Relaxed point defects in BaSiCuLiTe4 (I-4)

Each is one defect in a periodic cell, named by the atoms that it adds and removes. Nearby atoms may have rearranged, and its site needn't be the most stable one. Unless it was free, the lattice is the bulk crystal's, which may come from another functional.

Ba in place of one Cu atom (Ba7Cu5Li6Si6Te24, charge +1), relaxed in r2SCAN:
48
Lattice="-7.4018 0 9.077 -7.4018 0 -9.077 -3.7009 -11.1027 -4.5385" pbc="T T T"
Te -9.261 -10.003 -10.663
Ba -11.07 -7.384 -10.038
Ba -7.418 -0.048 -9.08
Te -12.57 -9.72 -7.786
Te -9.63 -5.133 -7.733
Cu -14.795 -10.961 -6.913
Cu -7.496 -3.808 -6.871
Te -8.726 -8.975 -6.06
Te -13.485 -5.844 -6.102
Te -6.067 -5.869 -5.999
Te -8.698 -1.611 -6.027
Li -11.17 -7.502 -5.913
Si -7.398 -7.454 -4.566
Si -14.803 -7.356 -4.591
Ba -11.142 -3.685 -4.568
Si -7.257 -0.074 -4.643
Ba -3.752 -3.698 -4.524
Te -13.167 -8.74 -3.257
Te -8.977 -6.072 -3.179
Te -5.964 -8.866 -3.062
Te -16.189 -5.914 -3.07
Te -5.834 -1.345 -3.052
Li -7.675 -3.425 -2.568
Cu -11.104 -7.381 -2.411
Li -14.709 -3.631 -2.322
Cu -3.676 -0.026 -2.252
Li -7.417 -11.084 -2.138
Te -12.389 -5.256 -1.556
Te -9.857 -9.553 -1.509
Te -2.382 -2.171 -1.464
Te -9.835 -2.026 -1.459
Te -5.571 -4.78 -1.417
Si -11.107 -3.709 -0.061
Si -11.141 -11.102 -0.006
Ba -14.553 -7.447 -0.028
Ba -7.653 -7.394 -0.008
Si -3.813 -3.619 -0.002
Ba -7.321 -0.096 -0.018
Te -12.738 -2.492 1.373
Te -12.624 -9.783 1.524
Te -9.538 -4.96 1.456
Te -5.179 -2.265 1.6
Li -10.901 -0.354 1.814
Li -11.088 -7.356 2.258
Cu -7.344 -3.629 2.276
Te -8.774 -8.932 3.084
Te -8.758 -1.612 3.129
Te -5.799 -1.28 5.946

Cu in place of one Te atom (Ba6Cu7Li6Si6Te23, charge +1), loosely relaxed in r2SCAN:
48
Lattice="-7.4018 0 9.077 -7.4018 0 -9.077 -3.7009 -11.1027 -4.5385" pbc="T T T"
Te -9.844 -9.36 -10.524
Si -10.971 -10.88 -8.895
Te -9.62 -4.996 -7.561
Te -12.566 -9.625 -7.404
Cu -14.742 -11.082 -6.831
Cu -7.398 -3.763 -6.744
Cu -8.069 -9.621 -6.353
Li -11.083 -7.053 -6.072
Te -6.126 -5.953 -6.04
Te -13.578 -5.715 -5.939
Te -8.51 -1.565 -5.677
Si -7.572 -7.829 -5.03
Si -14.912 -7.375 -4.582
Ba -11.173 -3.543 -4.554
Ba -3.896 -3.657 -4.54
Ba -3.781 -11.086 -4.444
Ba -11.199 -11.046 -4.392
Te -9.276 -6.422 -3.708
Te -6.023 -8.782 -3.183
Te -13.411 -8.73 -3.064
Te -5.553 -0.789 -2.719
Li -14.684 -3.89 -2.636
Cu -3.037 -0.468 -2.592
Li -7.8 -4.093 -2.46
Cu -11.182 -7.591 -2.436
Cu -3.926 -7.35 -2.404
Li -14.968 -11.064 -2.307
Te -12.343 -5.295 -1.577
Te -5.205 -5.195 -1.528
Te -9.731 -2.144 -1.489
Te -9.785 -9.55 -1.398
Te -2.068 -2.45 -1.44
Ba -14.842 -7.171 -0.077
Si -11.109 -3.707 -0.052
Ba -7.391 -7.429 0.025
Si -3.758 -3.727 -0.037
Si -11.161 -11.047 0.082
Te -9.494 -4.965 1.421
Te -12.703 -2.399 1.415
Te -5.225 -2.259 1.413
Te -12.676 -9.575 1.505
Cu -7.43 -3.495 2.277
Li -11.022 -7.26 2.386
Li -3.641 -0.009 2.414
Te -8.775 -8.996 3.06
Te -8.857 -1.492 3.201
Te -9.12 -6.067 5.898
Te -5.897 -1.285 6.076

Cu in place of one Te atom (Ba6Cu7Li6Si6Te23, charge -1), loosely relaxed in r2SCAN:
48
Lattice="-7.4018 0 9.077 -7.4018 0 -9.077 -3.7009 -11.1027 -4.5385" pbc="T T T"
Te -9.671 -9.571 -10.462
Li -11.607 -6.981 -7.849
Te -12.592 -9.708 -7.611
Te -9.511 -5.103 -7.432
Cu -14.825 -11.059 -6.876
Cu -7.348 -3.662 -6.71
Te -13.565 -5.796 -6.046
Te -8.749 -1.555 -5.97
Te -6.033 -5.8 -5.94
Cu -7.808 -9.491 -5.24
Ba -10.881 -10.951 -4.677
Si -14.835 -7.431 -4.606
Si -7.544 -7.391 -4.602
Ba -3.931 -11.094 -4.542
Ba -11.148 -3.659 -4.526
Si -7.371 -0.025 -4.513
Te -13.194 -8.685 -3.166
Li -7.464 -11.015 -2.976
Te -5.835 -8.622 -3.022
Te -8.925 -5.927 -3.034
Te -5.849 -1.406 -3.024
Li -14.769 -11.067 -2.487
Li -14.736 -3.78 -2.454
Cu -11.061 -7.287 -2.302
Cu -3.585 -7.459 -2.2
Li -7.432 -3.667 -2.168
Cu -3.678 -0.393 -1.77
Te -9.85 -9.525 -1.538
Te -12.485 -5.199 -1.485
Te -2.227 -2.474 -1.457
Te -9.78 -2.042 -1.443
Te -5.001 -5.453 -1.263
Si -11.238 -11.038 -0.016
Ba -7.603 -7.485 -0.038
Ba -14.762 -7.346 0.035
Si -11.157 -3.615 -0.035
Si -3.658 -3.826 0.112
Te -9.621 -5.008 1.404
Te -12.703 -2.27 1.404
Te -5.254 -2.415 1.46
Te -12.908 -9.877 1.576
Cu -7.503 -3.678 2.221
Li -11.233 -7.466 2.355
Te -8.788 -1.516 2.994
Te -8.821 -9.012 3.081
Ba -11.112 -3.659 4.499
Te -8.95 -6.079 5.943
Te -5.933 -1.282 5.959

Cu in place of one Ba atom (Ba5Cu7Li6Si6Te24, charge -1), loosely relaxed in r2SCAN:
48
Lattice="-7.4018 0 9.077 -7.4018 0 -9.077 -3.7009 -11.1027 -4.5385" pbc="T T T"
Te -9.795 -9.625 -10.469
Te -9.559 -5.123 -7.666
Te -12.69 -9.828 -7.591
Li -11.139 -7.474 -6.855
Cu -7.386 -3.781 -6.848
Te -13.573 -5.971 -6.058
Te -8.762 -8.996 -5.997
Te -6.037 -5.887 -6.035
Te -8.743 -1.758 -5.917
Si -7.345 -7.468 -4.585
Ba -11.188 -3.854 -4.557
Si -14.902 -7.499 -4.545
Si -7.471 -0.114 -4.546
Cu -3.134 -9.046 -3.843
Te -5.693 -8.871 -3.244
Te -13.27 -8.777 -3.117
Te -8.892 -6.148 -3.09
Te -5.864 -1.388 -3.07
Cu -3.841 -7.156 -2.489
Li -7.483 -3.701 -2.409
Cu -11.134 -0.053 -2.306
Cu -3.75 -0.016 -2.272
Cu -11.124 -7.42 -2.225
Te -9.825 -9.566 -1.545
Te -12.464 -5.316 -1.503
Te -5.17 -5.234 -1.45
Te -9.793 -2.233 -1.471
Te -2.383 -2.05 -1.314
Li -14.389 -2.494 -1.022
Ba -7.476 -7.553 -0.044
Ba -14.78 -7.457 -0.039
Si -11.137 -3.795 -0.011
Si -3.732 -3.741 -0.004
Ba -7.42 -0.075 0.001
Li -2.897 -0.544 1.097
Te -12.769 -2.373 1.301
Te -12.7 -9.858 1.412
Te -9.581 -5.136 1.46
Te -5.273 -2.441 1.492
Li -11.263 0 2.032
Cu -7.473 -3.74 2.225
Li -11.2 -7.652 2.472
Te -8.809 -1.604 3.032
Te -8.918 -9.185 3.276
Ba -11.098 -3.708 4.538
Si -7.443 -0.025 4.464
Te -5.782 -1.341 5.815
Te -8.983 -6.094 6.023

Cu in place of one Si atom (Ba6Cu7Li6Si5Te24, charge -3), loosely relaxed in r2SCAN:
48
Lattice="-7.4018 0 9.077 -7.4018 0 -9.077 -3.7009 -11.1027 -4.5385" pbc="T T T"
Te -9.664 -9.572 -10.52
Ba -7.408 -0.016 -8.806
Te -12.678 -9.69 -7.599
Te -9.609 -5.199 -7.629
Li -11.178 -7.508 -6.911
Cu -14.815 -10.894 -6.835
Cu -7.567 -3.685 -6.767
Te -8.659 -9.01 -5.999
Te -13.496 -5.788 -6.018
Te -6.08 -5.808 -5.961
Te -8.84 -1.591 -5.979
Si -14.82 -7.352 -4.557
Ba -11.067 -3.695 -4.632
Si -7.38 -7.422 -4.52
Ba -3.72 -3.636 -4.458
Cu -7.409 -0.032 -4.5
Te -13.189 -8.713 -3.186
Te -8.932 -6.044 -3.072
Te -5.817 -8.693 -3.006
Te -5.812 -1.43 -3.044
Li -14.863 -11.017 -2.288
Cu -11.098 -7.352 -2.345
Li -14.706 -3.652 -2.288
Li -7.302 -3.648 -2.344
Cu -3.701 -0.168 -2.262
Cu -3.505 -7.442 -2.199
Te -9.784 -9.538 -1.524
Te -4.996 -5.345 -1.457
Te -9.853 -2.111 -1.51
Te -12.464 -5.267 -1.445
Te -2.224 -2.229 -1.366
Ba -7.414 -0.015 -0.251
Ba -14.834 -7.475 -0.096
Si -11.105 -11.09 -0.034
Si -3.695 -3.762 0.001
Si -11.127 -3.68 -0.013
Ba -7.413 -7.465 0.083
Te -9.554 -5.032 1.421
Te -5.29 -2.377 1.392
Te -12.66 -9.811 1.48
Te -12.676 -2.417 1.516
Cu -7.444 -3.665 2.217
Li -11.186 -7.363 2.31
Li -3.636 -0.103 2.298
Te -8.761 -1.533 3.042
Te -8.909 -8.87 3.173
Te -8.85 -5.927 5.999
Te -5.79 -1.276 5.952

Cu in place of one Si atom (Ba6Cu7Li6Si5Te24, charge -2, atomic moments summing to 0.7 μB), relaxed in r2SCAN:
48
Lattice="-7.4018 0 9.077 -7.4018 0 -9.077 -3.7009 -11.1027 -4.5385" pbc="T T T"
Te -9.692 -9.493 -10.462
Ba -7.425 -0.012 -8.8
Te -12.745 -9.723 -7.711
Te -9.587 -5.166 -7.638
Li -11.186 -7.52 -7.011
Cu -14.845 -10.931 -6.856
Cu -7.524 -3.738 -6.75
Te -13.513 -5.829 -6.05
Te -8.669 -8.999 -6.025
Te -6.06 -5.849 -5.957
Te -8.798 -1.673 -5.868
Si -14.813 -7.377 -4.553
Ba -11.128 -3.756 -4.592
Si -7.384 -7.445 -4.519
Ba -3.674 -3.681 -4.479
Cu -7.387 -0.015 -4.535
Te -13.173 -8.721 -3.184
Te -16.254 -5.961 -3.064
Te -8.932 -6.049 -3.089
Te -5.75 -1.398 -3.144
Te -5.82 -8.712 -3.001
Li -7.324 -3.622 -2.451
Cu -11.097 -7.342 -2.332
Li -14.735 -3.641 -2.28
Cu -3.678 -0.121 -2.277
Li -14.863 -11.022 -2.206
Cu -3.553 -7.389 -2.194
Te -9.785 -9.544 -1.525
Te -5.023 -5.302 -1.452
Te -12.45 -5.238 -1.457
Te -9.852 -2.109 -1.514
Te -2.254 -2.176 -1.35
Ba -7.407 -0.023 -0.25
Si -11.106 -11.091 -0.037
Ba -14.791 -7.435 -0.03
Ba -7.455 -7.417 0.029
Si -11.127 -3.662 0.001
Si -3.696 -3.74 0.005
Te -9.558 -5.023 1.432
Te -5.279 -2.366 1.406
Te -12.637 -9.799 1.485
Te -12.679 -2.409 1.538
Cu -7.437 -3.664 2.231
Li -11.155 -7.391 2.291
Li -3.625 -0.1 2.438
Te -8.763 -1.529 3.039
Te -8.882 -8.92 3.183
Te -5.812 -1.292 5.953

Si in place of one Te atom (Ba6Cu6Li6Si7Te23, charge -2), loosely relaxed in r2SCAN:
48
Lattice="-7.4018 0 9.077 -7.4018 0 -9.077 -3.7009 -11.1027 -4.5385" pbc="T T T"
Te -9.719 -9.588 -10.5
Ba -7.403 -0.022 -9.024
Ba -7.478 -7.518 -8.826
Te -12.654 -9.78 -7.651
Te -9.549 -5.046 -7.552
Cu -14.797 -11.085 -6.831
Cu -7.351 -3.73 -6.713
Li -10.886 -7.615 -6.56
Cu -7.616 -10.97 -6.464
Te -13.448 -5.863 -6.023
Te -8.72 -1.625 -5.99
Te -6.035 -5.854 -5.92
Si -8.766 -9.065 -5.847
Si -7.499 -7.602 -4.665
Ba -11.121 -11.068 -4.614
Si -14.799 -7.387 -4.541
Ba -11.102 -3.715 -4.519
Ba -3.695 -3.719 -4.526
Si -7.398 -0.064 -4.541
Li -7.778 -10.539 -3.684
Te -13.233 -8.692 -3.067
Te -5.746 -8.681 -3.091
Te -8.896 -6.053 -3.114
Te -5.851 -1.391 -3.063
Te -16.309 -6.04 -3.038
Cu -3.623 -7.383 -2.262
Cu -11.057 -7.32 -2.299
Li -7.396 -3.739 -2.341
Li -14.775 -3.678 -2.21
Te -9.797 -9.522 -1.52
Te -9.772 -2.178 -1.488
Te -12.485 -5.295 -1.367
Te -5.018 -5.285 -1.408
Te -2.406 -2.118 -1.407
Ba -7.407 -7.468 -0.083
Si -11.097 -11.056 0.018
Si -11.087 -3.721 0.009
Si -3.705 -3.713 0.053
Te -9.486 -5.047 1.439
Te -12.608 -2.36 1.477
Te -5.234 -2.32 1.482
Te -12.714 -9.855 1.567
Cu -7.366 -3.655 2.236
Li -11.177 -7.439 2.295
Li -11.057 -0.002 2.274
Te -8.757 -8.964 3.103
Te -8.743 -1.55 3.12
Te -5.825 -1.331 6

Si in place of one Te atom (Ba6Cu6Li6Si7Te23, charge -1, atomic moments summing to 0.4 μB), loosely relaxed in r2SCAN:
48
Lattice="-7.4018 0 9.077 -7.4018 0 -9.077 -3.7009 -11.1027 -4.5385" pbc="T T T"
Te -9.712 -9.575 -10.488
Ba -7.442 -7.416 -9.008
Ba -7.4 -0.016 -9.023
Te -12.638 -9.79 -7.625
Te -9.542 -5.052 -7.561
Cu -14.803 -11.089 -6.838
Cu -7.369 -3.733 -6.735
Li -10.891 -7.592 -6.61
Cu -7.542 -10.995 -6.358
Te -13.446 -5.859 -6.035
Te -6.055 -5.893 -5.993
Te -8.701 -1.624 -5.966
Si -8.695 -9.072 -5.797
Ba -11.129 -11.095 -4.618
Si -7.427 -7.552 -4.601
Si -14.803 -7.387 -4.568
Ba -11.12 -3.693 -4.542
Ba -3.728 -3.736 -4.534
Si -7.38 -0.056 -4.523
Li -7.695 -10.661 -3.523
Te -13.236 -8.707 -3.109
Te -8.92 -6.087 -3.118
Te -16.312 -6.033 -3.067
Te -5.738 -8.675 -3.038
Te -5.808 -1.358 -3.049
Cu -11.096 -7.334 -2.314
Li -7.394 -3.721 -2.336
Cu -3.601 -7.374 -2.233
Li -14.783 -3.67 -2.235
Te -9.854 -9.505 -1.462
Te -9.78 -2.156 -1.482
Te -12.475 -5.272 -1.428
Te -5.023 -5.288 -1.407
Te -2.39 -2.136 -1.394
Ba -7.404 -7.477 -0.06
Si -11.173 -11.08 0.019
Si -11.095 -3.717 -0.006
Si -3.716 -3.716 0.056
Te -9.502 -5.04 1.432
Te -12.634 -2.384 1.47
Te -5.245 -2.324 1.491
Te -12.743 -9.812 1.57
Cu -7.38 -3.673 2.238
Li -11.081 -0.007 2.25
Li -11.128 -7.431 2.262
Te -8.761 -8.971 3.095
Te -8.785 -1.576 3.115
Te -5.872 -1.303 6.005

One Cu vacancy (Ba15Cu14Li15Si15Te60, charge -1), relaxed in r2SCAN:
119
Lattice="14.8036 7.4018 0 -7.4018 14.8036 0 3.7009 11.1027 13.6156" pbc="T T T"
Ba -0.012 0.058 0.022
Si 3.721 3.778 0.023
Ba 0.026 7.357 0.022
Si 11.084 11.03 0.021
Te -2.139 9.772 1.423
Te 5.257 9.763 1.448
Te 2.143 12.441 1.446
Te 9.522 12.426 1.434
Te -2.128 17.172 1.43
Te 5.252 17.156 1.441
Te 9.534 19.827 1.426
Te 2.226 5.1 1.502
Te 12.566 9.692 1.493
Te 2.14 19.837 1.45
Li 3.719 7.38 2.238
Li 11.084 7.416 2.237
Cu -0.007 11.097 2.267
Cu 7.399 11.095 2.255
Li -3.719 14.781 2.278
Li 3.7 14.8 2.259
Li 11.12 14.818 2.279
Cu -0.004 18.499 2.252
Cu 7.398 18.497 2.266
Te 13.404 13.334 3.013
Te -5.987 16.28 3.024
Te 6.083 5.839 3.089
Te 1.334 8.981 3.091
Te 8.737 8.968 3.099
Te -1.334 13.248 3.068
Te 6.063 13.251 3.072
Te 1.352 16.36 3.08
Te 8.748 16.364 3.076
Te 6.079 20.631 3.082
Si -0.073 7.421 4.493
Si 7.404 7.403 4.547
Ba 3.704 11.105 4.532
Ba 11.158 11.122 4.49
Si -0.002 14.807 4.534
Si 7.407 14.803 4.534
Ba -3.739 18.49 4.487
Ba 3.711 18.512 4.532
Ba 11.11 18.51 4.537
Si 7.479 22.189 4.492
Te 1.507 6.064 5.944
Te 5.892 23.533 5.948
Te 5.824 8.724 6.007
Te 1.555 13.464 5.994
Te 8.967 13.46 5.987
Te -1.569 16.138 5.992
Te 5.841 16.135 5.997
Te 13.249 16.168 6.033
Te 8.951 20.832 6.031
Te 1.573 20.876 6.005
Cu 3.647 7.383 6.777
Li 0.002 11.105 6.812
Li 7.41 11.09 6.779
Cu 3.696 14.8 6.802
Cu 11.104 14.811 6.806
Li -0.009 18.511 6.778
Li 7.399 18.497 6.813
Cu 3.747 22.215 6.775
Cu 11.092 22.189 6.808
Li 7.401 25.903 6.769
Te 2.362 9.551 7.605
Te 5.046 12.663 7.616
Te 12.45 12.665 7.608
Te 9.759 16.95 7.612
Te 2.368 16.951 7.608
Te -2.375 20.072 7.599
Te 5.051 20.061 7.611
Te 12.462 20.065 7.622
Te 2.389 24.345 7.59
Te 9.767 24.349 7.601
Si 3.701 11.104 9.075
Ba 0.012 14.81 9.078
Ba 7.405 14.806 9.078
Ba 14.813 14.802 9.057
Si 3.706 18.507 9.075
Si 11.105 18.507 9.066
Ba 0.01 22.21 9.068
Ba 7.404 22.216 9.055
Si 3.702 25.909 9.062
Si 11.105 25.908 9.062
Te 2.139 12.442 10.534
Te 9.549 12.443 10.531
Te 12.657 17.15 10.516
Te 5.26 17.157 10.529
Te 2.138 19.821 10.545
Te 9.544 19.854 10.518
Te -2.141 24.582 10.54
Te 5.254 24.562 10.523
Te 12.654 24.557 10.524
Te 9.545 27.242 10.531
Li 11.107 14.799 11.323
Cu 7.412 18.494 11.328
Cu 14.788 18.506 11.327
Li 11.097 22.206 11.324
Cu 7.397 25.902 11.335
Li 3.701 14.802 11.356
Cu 0.011 18.452 11.363
Li 3.692 22.194 11.358
Cu -0.019 25.951 11.359
Li 11.111 29.613 11.357
Te 8.78 16.36 12.107
Te 16.149 16.375 12.149
Te -1.32 20.632 12.125
Te 6.07 20.639 12.142
Te 13.437 20.653 12.098
Te 1.334 23.785 12.133
Te 8.744 23.766 12.143
Te 6.07 28.053 12.136
Te 6.075 13.297 12.181
Te 1.338 16.315 12.188
Ba 11.111 18.509 13.596
Si 0.002 22.208 13.587
Si 7.401 22.204 13.599
Ba 3.706 25.915 13.599
Ba 11.111 25.909 13.6
Si 7.406 29.614 13.598

One Li vacancy (Ba15Cu15Li14Si15Te60, charge -1), relaxed in r2SCAN:
119
Lattice="14.8036 7.4018 0 -7.4018 14.8036 0 3.7009 11.1027 13.6156" pbc="T T T"
Si 3.696 3.711 0.015
Ba 0.01 7.424 0.012
Ba 7.405 7.412 0.005
Si -3.704 11.109 0.005
Si 11.101 11.106 0.016
Ba -0.007 14.821 -0.001
Ba 7.415 14.806 0
Ba 7.396 22.205 0.01
Te 2.138 12.452 1.45
Te 5.249 17.157 1.446
Te 2.132 5.043 1.475
Te -2.153 9.768 1.466
Te 5.25 9.764 1.462
Te 12.658 9.763 1.472
Te 9.546 12.44 1.482
Te -2.157 17.17 1.479
Te 2.137 19.846 1.464
Te 9.54 19.842 1.469
Li 3.697 14.805 2.24
Cu -0.01 3.701 2.295
Li 3.685 7.402 2.322
Li 11.108 7.408 2.323
Cu -0.014 11.119 2.266
Cu 7.391 11.1 2.269
Li -3.722 14.813 2.295
Li 11.113 14.801 2.294
Cu -0.005 18.5 2.27
Cu 7.397 18.486 2.265
Te 6.054 5.838 3.09
Te 1.34 9 3.072
Te 8.753 8.981 3.103
Te -1.335 13.263 3.075
Te 6.052 13.257 3.058
Te 13.492 13.283 3.077
Te 1.357 16.365 3.068
Te 8.742 16.362 3.084
Te 6.066 20.625 3.061
Te 8.718 23.745 3.088
Si 7.397 7.409 4.534
Ba 3.705 11.114 4.545
Si 0.009 14.82 4.537
Si 7.386 14.804 4.536
Ba 3.703 18.516 4.544
Ba 11.107 18.516 4.549
Si 0.032 7.43 4.556
Ba 11.178 11.125 4.584
Ba -3.769 18.509 4.585
Si 7.363 22.193 4.555
Te 1.58 6.101 6.006
Te 5.844 8.748 6.005
Te 1.555 13.463 5.995
Te 8.943 13.471 5.992
Te -1.56 16.137 5.996
Te 5.832 16.147 5.998
Te 13.237 16.143 6.005
Te 1.538 20.858 5.999
Te 8.951 20.868 6.002
Te 5.799 23.505 6.004
Cu 3.689 7.421 6.715
Cu 3.689 22.18 6.717
Li -0.001 11.079 6.812
Li 7.422 11.11 6.812
Cu 3.692 14.801 6.813
Li -0.033 18.502 6.814
Li 7.39 18.535 6.814
Cu 11.068 14.8 6.912
Cu 11.114 22.204 6.911
Te 2.368 9.561 7.625
Te 5.044 12.673 7.635
Te 12.406 12.702 7.627
Te 2.362 16.949 7.623
Te 9.758 16.965 7.618
Te -2.361 20.072 7.63
Te 5.035 20.064 7.639
Te 12.451 20.061 7.629
Te 9.803 24.325 7.616
Te 2.364 24.356 7.617
Ba 14.815 14.746 9.04
Ba 7.395 22.29 9.04
Si 3.689 11.122 9.088
Ba 0.003 14.813 9.08
Ba 7.406 14.816 9.08
Si 3.705 18.498 9.089
Si 11.099 18.512 9.092
Ba 0.003 22.216 9.076
Si 3.678 25.948 9.069
Si 11.118 25.879 9.07
Te 12.667 17.155 10.528
Te 2.142 19.843 10.546
Te 9.523 19.857 10.531
Te -2.161 24.568 10.542
Te 5.222 24.594 10.542
Te 9.563 27.222 10.544
Te 9.505 12.439 10.561
Te 2.138 12.456 10.562
Te 5.248 17.152 10.561
Te 12.683 24.569 10.557
Li 11.1 14.795 11.302
Li 3.701 22.223 11.329
Li 11.095 22.217 11.306
Cu 7.393 25.903 11.333
Li 11.092 29.592 11.331
Li 3.695 14.806 11.383
Cu 0.006 18.507 11.36
Cu 7.392 18.5 11.358
Cu 14.797 18.504 11.357
Cu -0.028 25.897 11.361
Te 16.141 16.36 12.147
Te 6.068 20.663 12.14
Te 6.064 28.052 12.147
Te 6.057 13.256 12.17
Te 1.35 16.367 12.182
Te 8.743 16.368 12.167
Te -1.334 20.658 12.153
Te 13.467 20.656 12.159
Te 1.337 23.767 12.162
Te 8.744 23.775 12.158
Si 7.402 22.213 13.611
Si 7.395 29.613 13.61
